Relaxed surfaces of CaGeN2 (I-42d)

Miller indices refer to the conventional cell with roughly a = 5.4 Å, c = 7.2 Å. A slab's termination, or an adsorbate's site, needn't be the most stable one. Unless it was free, the lattice is the bulk crystal's, which may come from another functional.

A (110) slab (6 Ca, 6 Ge and 12 N atoms), relaxed in r2SCAN:
24
Lattice="5.2428 0 0 -0.3585 5.2306 0 0 0 25.2092" pbc="T T F"
N 2.219 4.439 7.492
Ca 4.662 5.055 7.609
Ge 2.559 2.839 8.115
N 4.182 1.99 8.196
N 1.589 2.213 9.52
Ca 2.61 0.1 9.712
Ge 5.039 2.583 9.756
N 4.478 4.351 9.991
N 4.638 1.728 11.355
Ge 4.842 5.209 11.632
Ca 2.468 2.671 11.696
N 1.368 4.742 11.975
N 3.989 4.742 13.234
Ca -0.153 2.671 13.514
Ge 2.22 5.209 13.577
N 2.016 1.728 13.855
N 1.856 4.351 15.219
Ca 5.231 0.1 15.497
Ge 2.417 2.583 15.454
N 4.21 2.213 15.69
N 1.561 1.99 17.013
Ge -0.062 2.839 17.094
Ca 2.041 5.055 17.6
N 4.84 4.439 17.717

A (101) slab (12 Ca, 12 Ge and 24 N atoms), relaxed in r2SCAN:
48
Lattice="5.4191 0 0 0 8.9768 0 0 0 27.9808" pbc="T T F"
N 0.817 2.559 7.511
Ca 0.333 4.709 7.659
Ca 2.657 1.478 8.191
N 1.464 8.426 9.016
N 4.245 3.842 9.133
Ge 0.073 2.42 9.157
N 1.757 5.39 9.531
Ge 2.47 7.023 9.479
N 4.512 1.06 9.969
Ge 2.774 3.929 10.226
Ge 5.393 8.447 10.193
N 4.023 7.171 10.348
N 1.522 2.571 10.392
Ca 5.375 5.35 11.073
Ca 2.653 0.736 11.408
N 0.898 8.005 11.779
N 3.558 4.076 11.917
Ca 5.359 2.377 12.213
Ca 2.697 6.585 12.582
N 1.132 4.824 13.183
N 4.222 0.531 13.335
Ge 2.578 3.658 13.453
Ge 0.06 8.132 13.457
N 1.779 2.001 13.762
N 4.489 6.727 14.219
Ge 2.769 0.596 14.524
Ge 5.287 5.07 14.528
N 1.512 8.197 14.646
N 3.841 3.904 14.797
Ca 5.407 2.143 15.399
Ca 2.649 6.351 15.767
N 0.849 4.652 16.064
N 3.607 0.723 16.202
Ca 5.362 7.992 16.572
Ca 2.665 3.379 16.908
N 1.314 1.558 17.633
N 4.232 6.157 17.589
Ge 2.683 0.281 17.787
Ge 0.065 4.799 17.755
N 1.802 7.668 18.012
N 4.467 3.338 18.449
Ge 5.179 1.705 18.502
N 1.535 4.886 18.848
Ge 2.783 6.308 18.824
N 4.173 0.302 18.965
Ca 5.366 7.25 19.789
Ca 3.043 4.019 20.322
N 3.527 6.169 20.469

A (102) slab (14 Ca, 14 Ge and 28 N atoms), relaxed in r2SCAN:
56
Lattice="5.4191 0 0 0 12.9878 0 0 0 24.453" pbc="T T F"
Ca 2.542 10.756 7.492
N 1.253 12.638 7.6
N 0.958 9.27 7.801
N 1.847 2.541 7.974
Ca 2.615 7.64 8.006
Ge 2.42 0.835 8.061
Ge 2.595 4.138 8.114
N 1.561 5.585 8.128
N 4.17 3.992 8.938
N 3.715 0.312 9.249
Ca 5.399 1.988 9.235
Ge 0.042 5.312 9.208
Ge 0.005 8.526 9.16
Ca 0.024 11.556 9.18
N 4.517 6.879 9.345
N 3.93 9.692 9.342
N 1.336 8.219 10.492
N 0.95 4.582 10.693
Ge 2.689 9.472 10.723
Ca 2.696 6.283 10.831
Ge 2.759 12.683 10.775
Ca 2.753 3.028 10.873
N 1.794 11.108 10.891
N 1.472 1.029 11.041
N 4.112 12.454 12.023
Ca 5.406 7.198 12.124
Ge 0.073 0.694 12.239
N 4.576 2.32 12.227
Ge 0.073 3.945 12.214
N 3.63 8.814 12.227
Ca 5.406 10.429 12.329
N 4.112 5.173 12.43
N 1.472 3.61 13.412
Ca 2.753 1.612 13.58
N 1.794 6.52 13.562
Ca 2.696 11.345 13.623
Ge 2.759 4.944 13.678
Ge 2.689 8.155 13.73
N 0.95 0.058 13.76
N 1.336 9.408 13.961
N 3.93 7.936 15.111
N 4.517 10.749 15.108
Ca 5.399 2.651 15.218
N 3.715 4.328 15.204
Ge 0.042 12.316 15.245
Ca 0.024 6.071 15.273
Ge 0.005 9.102 15.293
N 4.17 0.647 15.515
Ge 2.595 0.502 16.339
N 1.561 12.043 16.325
Ge 2.42 3.805 16.392
Ca 2.615 9.987 16.447
N 1.847 2.099 16.479
N 0.958 8.358 16.652
N 1.253 4.99 16.853
Ca 2.542 6.871 16.961

A (301) slab (24 Ca, 24 Ge and 48 N atoms), relaxed in r2SCAN with the first 42 atoms held:
96
Lattice="5.4191 0 0 0 22.1429 0 0 0 25.5687" pbc="T T F"
Ca 0 9.082 10.814
Ca 2.71 20.154 10.814
N 1.355 2.574 11.013
N 4.495 4.414 11.033
N 4.064 13.645 11.013
N 1.786 15.485 11.033
N 1.355 6.254 11.053
N 4.064 17.325 11.053
Ca 2.71 10.817 11.252
Ca 0 21.888 11.252
Ge 2.71 1.48 11.69
Ge 0 12.552 11.69
N 3.633 7.883 11.909
N 0.924 18.955 11.909
Ge 0 3.215 12.128
Ge 2.71 14.286 12.128
Ca 2.71 4.95 12.565
Ca 0 16.021 12.565
N 1.786 0.281 12.784
N 4.064 2.121 12.804
N 1.355 9.512 12.764
N 4.495 11.353 12.784
N 1.355 13.193 12.804
N 4.064 20.584 12.764
Ca 0 6.684 13.003
Ca 2.71 17.756 13.003
Ge 2.71 8.419 13.441
Ge 0 19.49 13.441
N 0.924 3.751 13.66
N 3.633 14.822 13.66
Ge 0 10.154 13.879
Ge 2.71 21.225 13.879
Ca 0 0.817 14.317
Ca 2.71 11.888 14.317
N 4.064 5.38 14.516
N 1.786 7.22 14.536
N 1.355 16.451 14.516
N 4.495 18.291 14.536
N 4.064 9.06 14.556
N 1.355 20.132 14.556
Ca 2.71 2.552 14.755
Ca 0 13.623 14.755
N 3.447 3.838 5.597
N 3.322 3.934 6.682
N 3.823 21.783 7.424
Ca 0.349 7.128 7.772
Ca 2.542 19.436 7.871
Ge 2.995 9.375 8.123
N 0.642 4.826 8.425
Ge 2.628 0.666 8.53
N 3.293 15.661 8.478
Ge 5.074 21.065 8.451
Ge 0.105 11.353 8.627
Ca 0.106 2.478 9.043
N 1.331 21.353 9.055
Ca 2.701 13.594 9.187
Ca 5.418 15.71 9.203
Ca 2.733 4.451 9.253
N 4.073 6.739 9.291
N 1.762 8.562 9.28
N 4.05 10.39 9.276
N 1.387 17.877 9.266
N 4.41 19.639 9.343
Ge 2.71 16.645 9.886
Ge 5.416 5.558 9.98
N 3.618 0.769 10.181
N 0.924 11.949 10.153
Ge 2.703 7.379 10.391
Ge 0.007 18.449 10.386
Ge 5.412 4.254 15.178
Ge 2.716 15.327 15.182
N 0.909 10.865 15.387
N 3.634 21.827 15.415
Ge 2.707 6.076 15.588
Ge 0.001 17.132 15.683
N 1.7 14.137 16.226
N 1.34 1.244 16.292
N 4.471 3.072 16.289
N 1.364 4.895 16.278
Ca 0.023 7.183 16.316
N 4.096 15.9 16.303
Ca 2.709 18.067 16.366
Ca 5.411 20.182 16.382
Ca 2.815 9.156 16.526
N 4.041 12.423 16.514
Ge 2.814 0.281 16.941
Ge 5.337 10.967 17.039
N 3.352 6.807 17.143
Ge 2.364 12.711 17.118
N 0.583 18.116 17.09
Ge 0.285 2.259 17.446
Ca 5.251 14.341 17.698
Ca 3.059 4.505 17.797
N 1.113 11.993 18.144
N 0.613 7.699 18.887
N 0.737 7.796 19.972
